Relaxed structures from a DFT study of an O vacancy near the interface of amorphous HfO2 on amorphous In3GaZn2O8

They can include metastable forms and reference structures, such as a clean host or a free molecule. Learned potentials proposed many of the starting structures, and made any amorphous part.

A periodic cell (Ga10Hf40In30O159Zn20, charge +2), relaxed in r2SCAN:
259
Lattice="11 0 0 0 11 0 0 0 26.6804" pbc="T T T"
O 4.38 5.723 0.338
In 1.737 9.249 0.286
O 5.093 10.989 0.508
Ga 0.847 4.075 0.744
O 3.484 8.247 0.728
In 9.635 1.825 0.95
O 10.518 5.384 0.915
Zn 5.07 1.864 1.055
O 0.417 7.774 1.136
O 6.999 5.288 1.426
Zn 6.916 7.384 1.438
O 7.447 9.639 1.478
O 8.865 7.326 1.6
In 9.629 9.38 1.805
O 0.577 2.608 1.911
O 0.712 10.197 1.926
In 1.872 0.945 2.01
O 1.944 5.028 2.003
In 4.861 9.489 1.955
In 3.657 6.483 2.105
Zn 7.234 0.412 2.24
In 8.878 5.242 2.321
O 3.56 2.165 2.372
Zn 5.917 4.102 2.448
Ga 0.737 6.438 2.412
O 9.248 0.397 2.479
O 6.392 2.249 2.517
O 9.123 3.179 2.74
O 5.383 7.591 2.762
O 3.139 10.402 2.947
Zn 3.014 3.771 3.313
O 2.124 7.311 3.31
O 4.585 4.995 3.471
O 5.808 10.69 3.51
Zn 4.306 0.888 3.749
O 10.519 5.862 3.668
In 1.564 9.226 3.73
Zn 7.748 2.391 3.947
In 10.964 3.402 3.946
O 10.283 9.063 3.905
O 0.686 1.286 4.239
O 7.89 5.586 4.226
In 9.967 0.11 4.515
In 5.766 6.547 4.633
In 9.246 7.34 4.651
O 1.835 3.852 4.836
O 8.025 0.661 4.933
O 7.285 8.044 4.873
In 6.66 9.907 5.271
O 3.52 1.421 5.379
O 9.749 3.603 5.617
O 7.019 3.037 5.653
O 3.858 6.864 5.733
Ga 8.037 4.601 5.829
O 1.851 9.172 5.796
In 1.553 1.358 6.174
In 2.594 5.24 6.203
O 6.267 5.438 6.316
O 4.74 9.716 6.263
O 10.722 0.052 6.515
Ga 3.398 8.445 6.525
O 9.858 7.9 6.554
Ga 4.247 0.433 6.746
Zn 5.436 3.528 6.789
In 7.607 1.382 6.94
Zn 0.286 9.142 6.947
O 7.468 10.305 7.156
O 5.546 1.521 7.396
O 0.919 5.513 7.364
O 3.757 4.133 7.472
O 8.735 5.254 7.458
In 10.522 3.936 7.603
O 2.734 0.422 7.768
O 0.84 2.289 7.949
Ga 8.996 7.04 7.892
O 9.04 2.287 8.096
Zn 6.295 6.028 8.099
O 3.027 8.199 8.343
In 10.337 0.54 8.537
O 6.28 3.974 8.711
O 7.398 7.568 8.673
O 0.544 9.697 8.858
Zn 1.049 6.322 9.072
In 7.049 9.699 9.068
O 10.192 6.991 9.285
In 2.62 10.045 9.341
Zn 5.395 1.282 9.377
Zn 2.065 2.075 9.448
In 4.325 4.371 9.512
O 7.219 0.884 9.624
In 8.061 3.493 9.605
O 5.199 6.346 9.725
O 9.107 9.95 9.698
O 4.809 10.383 9.703
O 10.124 4.261 9.787
O 3.998 2.393 9.958
O 2.549 5.436 10.078
In 3.445 7.313 10.241
Ga 10.504 8.714 10.229
O 10.437 1.203 10.479
O 1.172 7.635 10.682
O 2.333 0.493 10.777
Ga 9.649 5.882 10.85
O 7.877 5.231 10.901
In 6.888 7.02 10.985
O 6.607 9.072 11.105
In 8.538 0.489 11.179
O 1.641 2.97 11.243
O 9.05 7.614 11.407
O 3.337 8.918 11.523
Ga 4.972 9.801 11.487
O 8.403 2.628 11.572
In 10.549 3.044 11.583
Zn 0.742 0.374 11.808
In 3.617 1.98 12.006
O 10.873 9.628 11.975
O 4.107 4.148 12.106
In 2.058 4.818 12.071
O 10.747 5.175 12.235
O 5.735 1.517 12.535
O 5.35 6.874 12.525
Zn 6.896 3.114 12.553
In 1.426 8.316 12.693
O 10.804 1.511 13.096
In 9.159 8.802 13.115
O 8.179 10.768 13.079
Ga 4.961 5.267 13.283
O 2.221 6.454 13.428
O 5.082 10.037 13.388
O 2.632 1.043 13.58
O 6.434 4.309 13.882
O 10.725 7.602 13.886
Zn 5.758 8.183 13.902
O 1.258 3.928 13.961
Hf 6.349 0.476 14.235
O 7.619 8.031 14.197
Hf 0.158 5.706 14.287
Zn 3.319 10.4 14.355
Zn 9.698 0.705 14.567
O 2.237 8.792 14.646
Hf 1.146 2.052 14.662
O 4.226 5.346 15.01
O 5.214 1.99 15.199
O 9.436 5.362 15.237
O 8.016 0.576 15.44
Zn 7.971 6.683 15.438
Hf 3.07 7.036 15.393
O 0.405 10.976 15.361
O 10.328 2.483 15.502
O 4.841 8.044 15.615
Hf 5.702 3.967 15.844
O 1.317 6.067 15.968
O 5.708 10.701 16.06
O 2.397 2.352 16.23
O 3.032 10.727 16.291
O 7.424 2.922 16.465
Hf 9.255 3.797 16.53
O 6.738 5.558 16.464
Hf 1.283 9.8 16.66
Hf 4.278 1.19 16.857
O 7.653 7.94 17.066
Hf 5.814 8.947 17.168
O 2.54 7.873 17.34
Hf 7.79 1.003 17.364
O 4.485 3.498 17.387
O 10.762 8.237 17.372
O 0.174 4.209 17.561
O 9.484 10.754 17.689
Hf 2.075 3.362 17.904
Hf 0.874 6.582 17.912
O 8.756 4.889 18.147
O 9.267 2.2 18.208
O 5.912 1.314 18.263
Hf 9.027 8.848 18.345
Hf 7.09 6.09 18.396
O 5.321 7.429 18.445
O 4.513 9.942 18.503
O 7.215 10.09 18.464
O 1.262 10.721 18.462
O 3.346 1.865 18.677
O 2.259 5.199 18.814
O 0.895 2.217 19.114
Hf 10.499 0.622 19.243
O 6.035 4.794 19.334
Hf 3.671 8.199 19.426
Hf 5.218 3.019 19.455
Hf 10.139 3.773 19.452
O 8.368 7.27 19.541
O 10.742 5.914 19.577
O 1.529 7.715 19.727
O 10.056 9.51 19.982
Hf 5.913 10.748 20.026
Hf 2.501 0.703 20.123
O 6.832 2.397 20.465
O 4.518 1.062 20.729
O 9.831 2.013 20.692
O 8.71 4.546 20.677
O 3.655 6.634 20.735
O 2.71 9.737 20.738
Hf 1.579 5.78 20.756
O 5.089 9.082 20.901
O 0.626 0.221 21.016
O 4.295 3.716 21.146
O 0.508 4.023 21.083
Hf 9.321 6.376 21.179
Hf 0.704 9.106 21.221
O 7.363 10.646 21.353
O 2.297 1.95 21.737
Hf 7.532 3.455 21.947
O 0.148 7.006 21.913
Hf 0.302 2.152 22.12
O 8.048 7.629 22.119
Hf 4.453 5.506 22.266
O 6.46 5.184 22.381
O 2.302 5.643 22.616
Hf 3.924 9.138 22.616
Hf 4.162 2.16 22.667
Hf 8.213 9.544 22.681
O 1.984 8.585 22.835
O 10.234 9.418 22.795
O 4.203 0.04 23.114
O 8.909 5.381 23.07
O 6.221 2.354 23.215
O 8.937 2.615 23.253
O 4.851 7.38 23.286
O 4.074 4.049 23.641
O 0.605 0.681 23.734
O 0.467 3.262 23.831
Hf 7.29 6.586 23.815
Hf 1.375 6.898 23.883
O 7.288 8.652 24.283
O 8.632 10.933 24.258
Hf 9.75 4.213 24.547
O 3.228 1.838 24.566
Hf 7.534 1.71 24.673
Hf 10.517 10.252 24.712
O 6.146 0.197 24.915
O 10.953 5.915 24.924
O 3.776 9.194 24.855
O 5.775 5.787 24.992
O 2.824 6.315 25.094
Hf 4.14 0.118 25.267
Hf 1.195 1.891 25.285
O 0.605 8.511 25.254
O 8.062 3.512 25.472
O 8.425 6.25 25.497
Hf 3.88 4.305 25.612
Hf 4.518 7.378 25.603
Hf 7.289 9.894 26.087
O 10.862 0.558 26.218
O 10.612 3.117 26.197
O 9.3 9.144 26.221
O 5.324 3.127 26.327
O 2.187 3.505 26.293
Zn 6.777 4.677 26.301
Hf 10.04 7.111 26.37
O 2.401 0.302 26.515
O 7.933 0.965 26.645
O 6.057 8.286 26.578

A periodic cell (Ga10Hf40In30O159Zn20, charge +1, net moment 1 μB), relaxed in r2SCAN:
259
Lattice="11 0 0 0 11 0 0 0 26.6804" pbc="T T T"
O 4.38 5.712 0.344
In 1.752 9.246 0.307
O 5.106 10.965 0.507
O 3.503 8.237 0.734
Ga 0.846 4.07 0.751
O 10.512 5.37 0.899
In 9.631 1.819 0.958
Zn 5.082 1.839 1.081
O 0.439 7.749 1.127
O 7.006 5.27 1.429
Zn 6.921 7.368 1.444
O 7.448 9.643 1.489
O 8.873 7.322 1.569
In 9.643 9.369 1.815
O 0.572 2.602 1.9
O 0.726 10.175 1.936
O 1.95 5.019 2.01
In 4.87 9.483 1.982
In 1.855 0.941 2.079
In 3.679 6.47 2.124
Zn 7.253 0.374 2.346
In 8.891 5.249 2.329
O 3.57 2.146 2.397
Ga 0.759 6.44 2.425
O 9.265 0.387 2.48
O 6.409 2.226 2.524
Zn 5.941 4.087 2.484
O 9.133 3.182 2.74
O 5.406 7.582 2.768
O 3.15 10.389 2.966
Zn 3.033 3.762 3.331
O 2.148 7.306 3.32
O 4.6 4.989 3.489
O 5.807 10.661 3.562
O 10.532 5.867 3.669
Zn 4.311 0.874 3.787
In 1.588 9.214 3.781
Zn 7.772 2.409 3.95
O 10.303 9.052 3.906
In 10.977 3.411 3.957
O 0.72 1.282 4.215
O 7.899 5.609 4.22
In 9.994 0.103 4.521
In 5.783 6.557 4.666
In 9.265 7.35 4.691
O 8.039 0.656 4.921
O 1.858 3.827 4.86
O 7.299 8.054 4.922
In 6.663 9.907 5.345
O 3.548 1.385 5.428
O 7.052 3.072 5.641
O 9.789 3.663 5.637
Ga 8.08 4.636 5.833
O 3.888 6.875 5.76
O 1.904 9.156 5.846
In 1.576 1.403 6.174
In 2.614 5.246 6.208
O 6.311 5.454 6.348
O 4.769 9.7 6.395
O 10.765 0.092 6.511
O 9.902 7.982 6.565
Ga 3.426 8.418 6.625
Ga 4.262 0.433 6.834
Zn 5.48 3.565 6.811
In 7.641 1.421 6.908
Zn 0.335 9.205 6.97
O 7.506 10.355 7.212
O 5.582 1.559 7.404
O 8.798 5.353 7.43
O 1.002 5.58 7.436
O 3.789 4.147 7.479
In 10.556 4.029 7.647
O 2.732 0.431 7.836
O 0.853 2.35 7.93
Ga 9.114 7.105 7.927
O 9.085 2.315 8.05
Zn 6.452 6.036 8.14
In 10.347 0.586 8.534
O 2.984 8.1 8.452
O 6.35 4.046 8.759
O 7.518 7.591 8.754
O 0.544 9.748 8.888
Zn 1.372 6.684 8.978
In 7.025 9.707 9.092
Zn 2.142 2.082 9.348
O 10.362 7.02 9.29
Zn 5.41 1.331 9.39
In 2.658 9.998 9.415
In 4.353 4.463 9.492
O 4.915 10.408 9.618
O 7.277 1.157 9.719
In 8.032 3.296 9.67
O 5.316 6.414 9.745
O 9.078 10.007 9.726
O 10.011 4.255 9.804
O 4.012 2.476 9.927
O 2.676 5.617 10.172
Ga 10.519 8.774 10.261
O 10.402 1.228 10.489
In 3.696 7.401 10.586
O 2.303 0.549 10.726
Ga 9.733 5.911 10.786
O 1.28 7.838 10.757
In 6.943 7.111 11.038
O 7.911 5.272 11.1
In 8.538 0.506 11.24
O 1.641 3.03 11.174
O 6.608 9.153 11.177
O 9.118 7.649 11.349
In 10.598 3.047 11.574
O 3.457 9.175 11.603
Ga 5.086 10.165 11.577
Zn 0.742 0.38 11.787
O 8.476 2.671 11.764
In 3.551 1.959 11.952
In 2.054 4.856 12.049
O 10.819 9.681 12.039
O 4.046 4.072 12.19
O 10.773 5.221 12.221
O 5.439 0.93 12.263
O 5.166 6.841 12.458
Zn 7.653 4.093 12.617
In 1.398 8.389 12.77
O 10.826 1.503 13.105
In 9.117 8.775 13.115
O 8.134 10.723 13.1
Ga 4.889 5.226 13.293
O 2.207 6.483 13.457
O 2.596 1.008 13.574
O 5.15 9.9 13.67
O 6.435 4.404 13.914
O 10.692 7.618 13.933
O 7.579 7.682 13.926
Zn 5.723 8.075 13.9
O 1.236 3.932 13.952
Hf 6.33 0.447 14.226
Hf 0.161 5.711 14.287
Zn 3.347 10.393 14.35
Zn 9.72 0.693 14.566
Hf 1.163 2.051 14.653
O 2.231 8.793 14.719
O 4.199 5.308 15.037
O 5.197 1.975 15.105
O 9.41 5.274 15.172
O 8.038 0.524 15.419
Zn 7.945 6.624 15.43
Hf 3.068 7.013 15.425
O 0.423 10.967 15.383
O 10.344 2.445 15.516
O 4.858 7.979 15.668
Hf 5.709 3.944 15.84
O 1.302 6.054 15.984
O 2.416 2.36 16.225
O 5.814 10.767 16.168
O 3.075 10.729 16.307
O 7.415 2.877 16.43
Hf 9.255 3.742 16.53
O 6.712 5.535 16.491
Hf 1.312 9.794 16.655
Hf 4.305 1.201 16.859
O 7.672 7.946 16.994
Hf 5.814 8.934 17.184
Hf 7.764 0.935 17.337
O 4.532 3.447 17.384
O 2.566 7.834 17.372
O 10.782 8.226 17.373
O 0.163 4.173 17.562
O 9.472 10.728 17.685
Hf 2.053 3.335 17.909
Hf 0.88 6.573 17.929
O 8.754 4.868 18.125
O 9.245 2.17 18.202
O 5.918 1.296 18.304
Hf 9.034 8.821 18.334
Hf 7.083 6.062 18.411
O 5.361 7.426 18.482
O 4.515 9.916 18.521
O 7.221 10.044 18.495
O 1.263 10.708 18.466
O 3.342 1.848 18.677
O 2.257 5.164 18.818
O 0.883 2.193 19.115
Hf 10.489 0.598 19.241
O 6.026 4.779 19.347
Hf 10.122 3.747 19.45
Hf 3.678 8.18 19.447
Hf 5.221 2.996 19.479
O 8.372 7.252 19.525
O 10.741 5.894 19.573
O 1.533 7.692 19.739
O 10.059 9.487 19.974
Hf 5.913 10.729 20.041
Hf 2.497 0.686 20.126
O 6.831 2.403 20.492
O 4.516 1.049 20.736
O 9.826 1.992 20.688
O 8.692 4.537 20.657
O 3.657 6.603 20.735
O 2.71 9.721 20.74
Hf 1.577 5.753 20.765
O 5.089 9.065 20.922
O 0.62 0.201 21.017
O 0.492 4.004 21.082
O 4.283 3.704 21.158
Hf 9.322 6.357 21.18
Hf 0.702 9.089 21.226
O 7.363 10.638 21.366
O 2.29 1.934 21.739
O 0.148 6.985 21.912
Hf 7.538 3.458 21.972
Hf 0.292 2.131 22.131
O 8.055 7.611 22.115
Hf 4.45 5.495 22.281
O 6.456 5.178 22.387
O 2.298 5.626 22.621
Hf 3.925 9.128 22.636
Hf 4.16 2.15 22.677
Hf 8.22 9.528 22.684
O 1.986 8.57 22.836
O 10.243 9.398 22.794
O 4.199 0.032 23.121
O 8.905 5.349 23.053
O 6.221 2.347 23.219
O 8.955 2.595 23.249
O 4.849 7.366 23.291
O 0.607 0.669 23.738
O 4.076 4.038 23.652
O 0.474 3.25 23.83
Hf 7.292 6.576 23.824
Hf 1.381 6.887 23.895
O 8.643 10.919 24.243
O 7.293 8.642 24.278
O 3.232 1.831 24.571
Hf 9.758 4.201 24.553
Hf 7.545 1.689 24.669
Hf 10.523 10.236 24.722
O 6.151 0.184 24.911
O 10.959 5.901 24.917
O 3.787 9.183 24.86
O 5.782 5.775 25.002
O 2.831 6.306 25.095
Hf 4.143 0.11 25.28
Hf 1.198 1.873 25.299
O 0.613 8.499 25.258
O 8.05 3.508 25.445
O 8.443 6.235 25.477
Hf 3.881 4.291 25.626
Hf 4.526 7.368 25.622
Hf 7.291 9.894 26.104
O 10.865 0.54 26.22
O 10.606 3.099 26.189
O 9.301 9.137 26.217
O 5.314 3.107 26.343
O 2.178 3.504 26.288
Zn 6.77 4.647 26.314
Hf 10.048 7.104 26.372
O 2.406 0.294 26.51
O 7.951 0.958 26.619
O 6.08 8.266 26.571

A periodic cell (Ga10Hf40In30O159Zn20, charge +2), relaxed in HSE06:
259
Lattice="11 0 0 0 11 0 0 0 26.6804" pbc="T T T"
O 4.373 5.77 0.342
In 1.73 9.241 0.293
O 5.075 0.001 0.53
O 3.49 8.277 0.731
Ga 0.834 4.069 0.753
O 10.514 5.386 0.917
In 9.644 1.816 0.954
Zn 5.075 1.864 1.098
O 0.42 7.774 1.123
O 7.034 5.297 1.425
Zn 6.913 7.389 1.438
O 7.454 9.664 1.48
O 8.868 7.349 1.574
In 9.633 9.392 1.803
O 0.598 2.586 1.908
O 0.715 10.194 1.931
In 1.892 0.933 1.966
O 1.947 5.051 1.974
In 4.85 9.507 1.973
In 3.669 6.512 2.113
Zn 7.228 0.395 2.317
In 8.9 5.267 2.341
O 3.561 2.146 2.417
Zn 5.936 4.12 2.437
Ga 0.745 6.451 2.406
O 9.252 0.406 2.481
O 6.435 2.265 2.514
O 9.171 3.207 2.761
O 5.386 7.617 2.772
O 3.118 10.398 2.952
Zn 3.024 3.802 3.274
O 2.131 7.336 3.285
O 4.606 5.023 3.453
O 5.775 10.688 3.559
O 10.507 5.946 3.658
In 1.562 9.226 3.746
Zn 4.239 0.859 3.816
Zn 7.776 2.424 3.944
O 10.279 9.09 3.904
In 10.991 3.381 3.978
O 7.904 5.631 4.227
O 0.655 1.306 4.296
In 9.957 0.116 4.516
In 5.766 6.568 4.655
In 9.239 7.38 4.664
O 1.848 3.942 4.778
O 8.017 0.656 4.921
O 7.276 8.075 4.897
In 6.625 9.914 5.322
O 3.473 1.339 5.465
O 7.071 3.08 5.647
O 9.803 3.693 5.637
O 3.851 6.879 5.745
Ga 8.087 4.647 5.827
O 1.867 9.177 5.811
In 1.525 1.252 6.224
In 2.593 5.247 6.2
O 6.308 5.471 6.324
O 4.736 9.699 6.361
O 10.692 0.037 6.526
O 9.886 7.926 6.548
Ga 3.386 8.427 6.601
Zn 5.49 3.577 6.808
Ga 4.242 0.416 6.859
In 7.613 1.415 6.899
Zn 0.3 9.169 6.962
O 7.438 10.36 7.193
O 5.561 1.562 7.379
O 8.78 5.319 7.445
O 3.802 4.189 7.456
O 1.007 5.529 7.46
In 10.55 3.995 7.642
O 2.715 0.361 7.858
O 0.831 2.3 7.917
Ga 9.111 7.065 7.925
O 9.069 2.28 8.03
Zn 6.443 6.019 8.128
O 2.949 8.096 8.419
In 10.303 0.554 8.545
O 7.513 7.577 8.729
O 6.339 4.035 8.763
O 0.508 9.728 8.882
Zn 1.375 6.671 8.984
In 7.01 9.681 9.068
O 10.356 7.004 9.287
Zn 5.402 1.337 9.38
Zn 2.108 2.044 9.358
In 2.628 9.945 9.445
In 4.331 4.453 9.468
O 4.945 10.412 9.574
O 7.271 1.192 9.72
In 8.028 3.285 9.651
O 5.296 6.394 9.729
O 9.043 10.011 9.71
O 9.988 4.231 9.787
O 3.986 2.478 9.91
O 2.676 5.608 10.192
Ga 10.492 8.764 10.255
O 10.377 1.211 10.485
In 3.704 7.357 10.624
O 2.284 0.523 10.721
Ga 9.719 5.893 10.775
O 1.278 7.857 10.75
In 6.927 7.088 11.007
O 7.901 5.273 11.084
O 6.585 9.11 11.132
In 8.513 0.516 11.231
O 1.612 3.013 11.159
O 9.1 7.638 11.323
O 3.482 9.166 11.515
Ga 5.093 10.158 11.535
In 10.58 3.029 11.567
O 8.471 2.677 11.747
Zn 0.719 0.369 11.791
In 3.537 1.942 11.933
O 10.79 9.662 12.027
In 2.035 4.817 12.053
O 5.414 0.912 12.229
O 4.012 4.043 12.199
O 10.757 5.197 12.199
O 5.147 6.811 12.438
Zn 7.647 4.099 12.604
In 1.325 8.342 12.771
O 10.81 1.498 13.102
In 9.078 8.759 13.084
O 8.091 10.694 13.053
Ga 4.864 5.201 13.287
O 2.178 6.46 13.434
O 2.586 1.006 13.549
O 5.135 9.892 13.64
O 1.213 3.918 13.936
O 6.409 4.38 13.89
O 10.643 7.588 13.903
O 7.562 7.679 13.922
Zn 5.706 8.066 13.881
Hf 6.316 0.43 14.21
Hf 0.145 5.686 14.28
Zn 3.331 10.384 14.333
Zn 9.726 0.702 14.596
Hf 1.161 2.031 14.649
O 2.213 8.78 14.665
O 4.19 5.309 15.026
O 5.191 1.96 15.091
O 9.398 5.253 15.165
O 8.026 0.506 15.388
Zn 7.946 6.621 15.428
Hf 3.046 7.012 15.405
O 0.435 10.97 15.381
O 10.349 2.448 15.513
O 4.834 7.977 15.649
Hf 5.707 3.933 15.825
O 1.279 6.054 15.967
O 2.408 2.359 16.22
O 5.813 10.765 16.161
O 3.074 10.722 16.29
O 7.408 2.856 16.411
Hf 9.244 3.727 16.535
O 6.713 5.516 16.48
Hf 1.317 9.792 16.661
Hf 4.297 1.206 16.85
O 7.654 7.933 16.997
Hf 5.794 8.924 17.173
Hf 7.743 0.919 17.315
O 2.53 7.847 17.332
O 4.541 3.42 17.365
O 10.764 8.226 17.371
O 0.146 4.168 17.562
O 9.445 10.725 17.682
Hf 2.03 3.33 17.902
Hf 0.868 6.578 17.919
O 8.742 4.857 18.124
O 9.232 2.161 18.189
O 5.909 1.286 18.304
Hf 9.017 8.818 18.332
Hf 7.07 6.054 18.401
O 5.344 7.418 18.469
O 4.505 9.899 18.516
O 7.199 10.033 18.48
O 1.248 10.712 18.456
O 3.331 1.855 18.671
O 2.239 5.162 18.802
O 0.872 2.188 19.11
Hf 10.474 0.599 19.231
O 6.012 4.77 19.328
Hf 10.107 3.745 19.448
Hf 5.212 2.99 19.478
O 8.358 7.245 19.52
Hf 3.681 8.172 19.461
O 10.734 5.896 19.569
O 1.537 7.687 19.725
O 10.052 9.489 19.962
Hf 5.892 10.718 20.026
Hf 2.482 0.692 20.118
O 6.813 2.409 20.501
O 4.5 1.042 20.727
O 9.822 1.992 20.677
O 8.686 4.538 20.663
O 3.642 6.585 20.733
O 2.691 9.724 20.737
Hf 1.567 5.755 20.754
O 5.059 9.054 20.915
O 0.61 0.207 21.003
O 0.484 4.005 21.071
O 4.292 3.7 21.172
Hf 9.314 6.359 21.169
Hf 0.692 9.093 21.215
O 7.337 10.613 21.351
O 2.283 1.934 21.735
O 0.143 6.992 21.899
Hf 7.513 3.473 21.972
Hf 0.287 2.139 22.113
O 8.057 7.613 22.117
Hf 4.431 5.495 22.294
O 6.441 5.197 22.393
O 2.282 5.628 22.618
Hf 3.905 9.141 22.635
Hf 4.153 2.151 22.677
Hf 8.209 9.53 22.677
O 1.97 8.576 22.831
O 10.232 9.408 22.788
O 4.209 0.039 23.128
O 8.893 5.356 23.051
O 6.213 2.354 23.231
O 8.928 2.611 23.249
O 4.819 7.382 23.289
O 0.592 0.681 23.726
O 4.064 4.037 23.668
O 0.443 3.252 23.827
Hf 7.29 6.582 23.816
Hf 1.371 6.893 23.884
O 8.632 10.916 24.241
O 7.293 8.643 24.277
O 3.213 1.817 24.571
Hf 9.735 4.22 24.554
Hf 7.548 1.698 24.662
Hf 10.519 10.248 24.706
O 6.147 0.199 24.938
O 10.951 5.915 24.921
O 3.767 9.202 24.855
O 5.773 5.806 25
O 2.828 6.323 25.089
Hf 4.14 0.118 25.282
Hf 1.181 1.899 25.272
O 0.608 8.514 25.254
O 8.038 3.512 25.446
O 8.444 6.228 25.472
Hf 3.857 4.34 25.634
Hf 4.521 7.397 25.613
Hf 7.305 9.903 26.094
O 10.867 0.56 26.203
O 10.594 3.116 26.204
O 9.309 9.149 26.217
O 2.166 3.512 26.283
Zn 6.768 4.673 26.306
O 5.276 3.182 26.409
Hf 10.037 7.112 26.377
O 2.396 0.288 26.525
O 7.968 0.968 26.616
O 6.066 8.304 26.575
